Relaxed structures from a DFT study of CH3 adsorbed on Si/Ti-terminated C54-TiSi2(131) (axes a < b < c)

They can include metastable forms and reference structures, such as a clean host or a free molecule. Learned potentials proposed many of the starting structures, and made any amorphous part.

A slab (CH3Si48Ti24), relaxed in rev-vdW-DF2 with the first 36 atoms held:
76
Lattice="11.2998 0 0 -0.3276 9.7828 0 0 0 22.5" pbc="T T F"
Ti 2.534 0.134 6.02
Si -0.004 1.211 6
Si 8.731 2.317 6.04
Ti 6.192 3.394 6.02
Si 3.653 4.472 6
Si 1.088 5.578 6.04
Ti 9.849 6.655 6.02
Si 7.311 7.733 6
Si 4.746 8.839 6.04
Si 6.667 0.95 6.576
Si 4.103 2.057 6.615
Ti 1.564 3.134 6.596
Si 10.325 4.211 6.576
Si 7.76 5.317 6.615
Ti 5.221 6.395 6.596
Si 2.682 7.472 6.576
Si 0.117 8.578 6.615
Ti 8.879 9.656 6.596
Si 4.083 0.167 8.302
Si 1.518 1.274 8.342
Ti 10.279 2.351 8.322
Si 7.74 3.428 8.302
Si 5.175 4.535 8.342
Ti 2.636 5.612 8.322
Si 0.098 6.689 8.302
Si 8.832 7.796 8.342
Ti 6.294 8.873 8.322
Si 8.189 1.013 8.918
Ti 5.651 2.09 8.898
Si 3.112 3.168 8.878
Si 0.547 4.274 8.918
Ti 9.308 5.351 8.898
Si 6.769 6.428 8.878
Si 4.204 7.535 8.918
Ti 1.666 8.612 8.898
Si 10.427 9.69 8.878
Si 0.514 2.392 10.623
Ti 6.712 4.571 10.642
Si 4.179 5.66 10.621
Si 7.828 8.901 10.618
Si 5.59 0.258 10.679
Ti 3.041 1.329 10.676
Si 9.264 3.516 10.673
Si 1.619 6.78 10.685
Ti 10.36 7.847 10.679
Ti 9.727 1.042 11.205
Si 7.225 2.144 11.172
Ti 2.086 4.309 11.208
Si 10.888 5.404 11.176
Si 3.234 8.671 11.193
Si 0.949 0 11.272
Si 4.61 3.266 11.254
Si 8.258 6.51 11.325
Ti 5.743 7.568 11.305
Ti 7.127 0.308 12.873
Si 4.655 1.311 12.92
Ti 10.791 3.547 12.891
Si 8.325 4.53 12.896
Si 5.687 5.652 12.918
Ti 3.17 6.796 12.909
Si 0.695 7.812 12.91
Si 1.983 2.479 12.956
Si 9.314 9.009 12.973
Ti 6.217 3.249 13.437
Ti 2.528 0.019 13.454
Si 11.262 1.063 13.483
Si 8.758 2.1 13.529
Si 3.62 4.305 13.476
Si 1.085 5.4 13.51
Ti 9.872 6.529 13.454
Si 7.361 7.665 13.541
Si 4.666 8.724 13.521
H 8.759 6.294 15.315
C 7.899 7.027 15.285
H 7.087 6.446 15.748
H 8.162 7.881 15.925

A slab (CH3Si48Ti24), relaxed in rev-vdW-DF2 with the first 36 atoms held:
76
Lattice="11.2998 0 0 -0.3276 9.7828 0 0 0 22.5" pbc="T T F"
Ti 2.534 0.134 6.02
Si -0.004 1.211 6
Si 8.731 2.317 6.04
Ti 6.192 3.394 6.02
Si 3.653 4.472 6
Si 1.088 5.578 6.04
Ti 9.849 6.655 6.02
Si 7.311 7.733 6
Si 4.746 8.839 6.04
Si 6.667 0.95 6.576
Si 4.103 2.057 6.615
Ti 1.564 3.134 6.596
Si 10.325 4.211 6.576
Si 7.76 5.317 6.615
Ti 5.221 6.395 6.596
Si 2.682 7.472 6.576
Si 0.117 8.578 6.615
Ti 8.879 9.656 6.596
Si 4.083 0.167 8.302
Si 1.518 1.274 8.342
Ti 10.279 2.351 8.322
Si 7.74 3.428 8.302
Si 5.175 4.535 8.342
Ti 2.636 5.612 8.322
Si 0.098 6.689 8.302
Si 8.832 7.796 8.342
Ti 6.294 8.873 8.322
Si 8.189 1.013 8.918
Ti 5.651 2.09 8.898
Si 3.112 3.168 8.878
Si 0.547 4.274 8.918
Ti 9.308 5.351 8.898
Si 6.769 6.428 8.878
Si 4.204 7.535 8.918
Ti 1.666 8.612 8.898
Si 10.427 9.69 8.878
Si 0.514 2.388 10.632
Si 4.166 5.66 10.619
Si 7.841 8.934 10.628
Si 5.6 0.252 10.665
Ti 3.051 1.327 10.662
Si 9.249 3.531 10.688
Ti 6.698 4.599 10.692
Si 1.624 6.768 10.67
Ti 10.355 7.834 10.691
Si 7.189 2.148 11.155
Ti 2.092 4.301 11.207
Si 10.884 5.389 11.196
Ti 5.749 7.572 11.196
Si 3.247 8.664 11.173
Si 0.655 9.752 11.204
Ti 9.71 1.079 11.342
Si 4.589 3.275 11.277
Si 8.256 6.538 11.276
Ti 7.136 0.301 12.892
Si 4.679 1.28 12.886
Ti 10.789 3.508 12.923
Si 8.306 4.572 12.898
Ti 3.142 6.806 12.884
Si 0.699 7.784 12.915
Si 2.035 2.487 12.978
Si 5.62 5.753 12.965
Si 9.255 8.951 13.002
Si 0.15 0.898 13.3
Ti 6.168 3.281 13.409
Ti 2.251 9.757 13.424
Si 3.627 4.343 13.504
Si 1.101 5.355 13.509
Ti 9.863 6.525 13.45
Si 7.239 7.579 13.505
Si 4.774 8.623 13.518
Si 8.628 2.233 13.633
H 10.671 3.277 15.081
C 9.732 2.662 15.19
H 10.041 1.738 15.703
H 9.095 3.257 15.864

A slab (CH3Si48Ti24), relaxed in rev-vdW-DF2 with the first 36 atoms held:
76
Lattice="11.2998 0 0 -0.3276 9.7828 0 0 0 22.5" pbc="T T F"
Ti 2.534 0.134 6.02
Si -0.004 1.211 6
Si 8.731 2.317 6.04
Ti 6.192 3.394 6.02
Si 3.653 4.472 6
Si 1.088 5.578 6.04
Ti 9.849 6.655 6.02
Si 7.311 7.733 6
Si 4.746 8.839 6.04
Si 6.667 0.95 6.576
Si 4.103 2.057 6.615
Ti 1.564 3.134 6.596
Si 10.325 4.211 6.576
Si 7.76 5.317 6.615
Ti 5.221 6.395 6.596
Si 2.682 7.472 6.576
Si 0.117 8.578 6.615
Ti 8.879 9.656 6.596
Si 4.083 0.167 8.302
Si 1.518 1.274 8.342
Ti 10.279 2.351 8.322
Si 7.74 3.428 8.302
Si 5.175 4.535 8.342
Ti 2.636 5.612 8.322
Si 0.098 6.689 8.302
Si 8.832 7.796 8.342
Ti 6.294 8.873 8.322
Si 8.189 1.013 8.918
Ti 5.651 2.09 8.898
Si 3.112 3.168 8.878
Si 0.547 4.274 8.918
Ti 9.308 5.351 8.898
Si 6.769 6.428 8.878
Si 4.204 7.535 8.918
Ti 1.666 8.612 8.898
Si 10.427 9.69 8.878
Si 0.514 2.379 10.618
Si 4.172 5.653 10.623
Ti 10.369 7.832 10.643
Si 7.837 8.921 10.621
Si 5.603 0.258 10.685
Ti 3.045 1.325 10.679
Si 9.247 3.519 10.68
Ti 6.699 4.589 10.677
Si 1.621 6.777 10.673
Si 7.219 2.148 11.193
Ti 2.085 4.303 11.205
Si 10.883 5.404 11.172
Ti 5.743 7.57 11.207
Si 3.245 8.665 11.176
Ti 9.729 1.045 11.305
Si 4.606 3.261 11.272
Si 8.267 6.527 11.255
Si 0.616 9.771 11.326
Ti 7.155 0.274 12.91
Si 4.679 1.29 12.909
Ti 10.784 3.568 12.873
Si 8.312 4.572 12.92
Ti 3.149 6.808 12.891
Si 0.683 7.79 12.895
Si 9.344 8.912 12.918
Si 2 2.489 12.974
Si 5.64 5.741 12.958
Ti 9.875 6.51 13.438
Ti 2.557 0.007 13.454
Si 0.049 1.144 13.541
Si 8.652 2.201 13.522
Ti 6.186 3.279 13.454
Si 3.62 4.324 13.483
Si 1.117 5.36 13.529
Si 7.276 7.565 13.475
Si 4.743 8.66 13.51
C 0.591 0.502 15.283
H 1.128 9.558 15.318
H 10.754 9.7 15.745
H 0.847 1.359 15.923

A slab (CH3Si48Ti24), relaxed in rev-vdW-DF2 with the first 36 atoms held:
76
Lattice="11.2998 0 0 -0.3276 9.7828 0 0 0 22.5" pbc="T T F"
Ti 2.534 0.134 6.02
Si -0.004 1.211 6
Si 8.731 2.317 6.04
Ti 6.192 3.394 6.02
Si 3.653 4.472 6
Si 1.088 5.578 6.04
Ti 9.849 6.655 6.02
Si 7.311 7.733 6
Si 4.746 8.839 6.04
Si 6.667 0.95 6.576
Si 4.103 2.057 6.615
Ti 1.564 3.134 6.596
Si 10.325 4.211 6.576
Si 7.76 5.317 6.615
Ti 5.221 6.395 6.596
Si 2.682 7.472 6.576
Si 0.117 8.578 6.615
Ti 8.879 9.656 6.596
Si 4.083 0.167 8.302
Si 1.518 1.274 8.342
Ti 10.279 2.351 8.322
Si 7.74 3.428 8.302
Si 5.175 4.535 8.342
Ti 2.636 5.612 8.322
Si 0.098 6.689 8.302
Si 8.832 7.796 8.342
Ti 6.294 8.873 8.322
Si 8.189 1.013 8.918
Ti 5.651 2.09 8.898
Si 3.112 3.168 8.878
Si 0.547 4.274 8.918
Ti 9.308 5.351 8.898
Si 6.769 6.428 8.878
Si 4.204 7.535 8.918
Ti 1.666 8.612 8.898
Si 10.427 9.69 8.878
Si 0.511 2.392 10.625
Ti 10.355 7.85 10.647
Si 7.846 8.923 10.619
Si 5.608 0.256 10.687
Ti 3.048 1.32 10.697
Si 9.251 3.526 10.683
Ti 6.687 4.602 10.692
Si 4.16 5.659 10.662
Si 1.637 6.771 10.677
Ti 5.778 7.559 11.134
Ti 9.729 1.05 11.207
Si 7.223 2.164 11.18
Ti 2.075 4.291 11.239
Si 10.887 5.411 11.187
Si 3.255 8.647 11.191
Si 0.939 0.01 11.267
Si 4.591 3.264 11.308
Si 8.273 6.525 11.259
Si 0.603 7.802 12.769
Ti 7.165 0.3 12.875
Si 4.686 1.27 12.917
Ti 10.787 3.54 12.885
Si 8.325 4.556 12.907
Si 1.973 2.427 13.005
Si 5.593 5.8 12.991
Si 9.329 8.998 12.978
Ti 3.09 6.929 13.075
Ti 6.183 3.295 13.447
Ti 9.845 6.523 13.443
Si 7.312 7.566 13.445
Si 11.221 1.08 13.509
Si 8.729 2.144 13.521
Si 3.599 4.342 13.493
Si 1.053 5.385 13.533
Si 4.946 8.562 13.451
Ti 2.255 9.663 13.492
C 2.38 8.239 15.134
H 2.819 7.269 15.445
H 1.353 8.263 15.546
H 2.995 9.011 15.656

A slab (CH3Si48Ti24), relaxed in rev-vdW-DF2 with the first 36 atoms held:
76
Lattice="11.2998 0 0 -0.3276 9.7828 0 0 0 22.5" pbc="T T F"
Ti 2.534 0.134 6.02
Si -0.004 1.211 6
Si 8.731 2.317 6.04
Ti 6.192 3.394 6.02
Si 3.653 4.472 6
Si 1.088 5.578 6.04
Ti 9.849 6.655 6.02
Si 7.311 7.733 6
Si 4.746 8.839 6.04
Si 6.667 0.95 6.576
Si 4.103 2.057 6.615
Ti 1.564 3.134 6.596
Si 10.325 4.211 6.576
Si 7.76 5.317 6.615
Ti 5.221 6.395 6.596
Si 2.682 7.472 6.576
Si 0.117 8.578 6.615
Ti 8.879 9.656 6.596
Si 4.083 0.167 8.302
Si 1.518 1.274 8.342
Ti 10.279 2.351 8.322
Si 7.74 3.428 8.302
Si 5.175 4.535 8.342
Ti 2.636 5.612 8.322
Si 0.098 6.689 8.302
Si 8.832 7.796 8.342
Ti 6.294 8.873 8.322
Si 8.189 1.013 8.918
Ti 5.651 2.09 8.898
Si 3.112 3.168 8.878
Si 0.547 4.274 8.918
Ti 9.308 5.351 8.898
Si 6.769 6.428 8.878
Si 4.204 7.535 8.918
Ti 1.666 8.612 8.898
Si 10.427 9.69 8.878
Si 0.514 2.396 10.626
Si 4.179 5.647 10.622
Si 7.829 8.905 10.615
Si 5.606 0.262 10.683
Ti 3.044 1.332 10.694
Si 9.262 3.518 10.68
Ti 6.711 4.587 10.675
Si 1.614 6.775 10.677
Ti 10.361 7.846 10.668
Ti 9.727 1.043 11.212
Si 7.229 2.146 11.182
Ti 2.089 4.306 11.214
Si 10.884 5.407 11.178
Si 3.213 8.673 11.172
Si 0.941 0.003 11.263
Si 4.617 3.264 11.267
Si 8.261 6.53 11.302
Ti 5.736 7.56 11.251
Ti 7.157 0.289 12.883
Ti 10.798 3.548 12.895
Si 8.348 4.544 12.904
Ti 3.157 6.793 12.872
Si 0.678 7.815 12.881
Si 9.298 8.983 12.949
Si 4.653 1.33 12.989
Si 1.967 2.481 12.972
Si 5.676 5.7 12.96
Ti 2.531 0.013 13.435
Ti 9.874 6.524 13.448
Si 4.73 8.743 13.358
Si -0.025 1.052 13.477
Si 8.75 2.122 13.525
Ti 6.231 3.257 13.451
Si 3.651 4.304 13.474
Si 1.091 5.398 13.506
Si 7.33 7.588 13.529
C 3.738 8.105 14.937
H 3.245 7.094 14.986
H 2.977 8.832 15.332
H 4.499 8.065 15.733
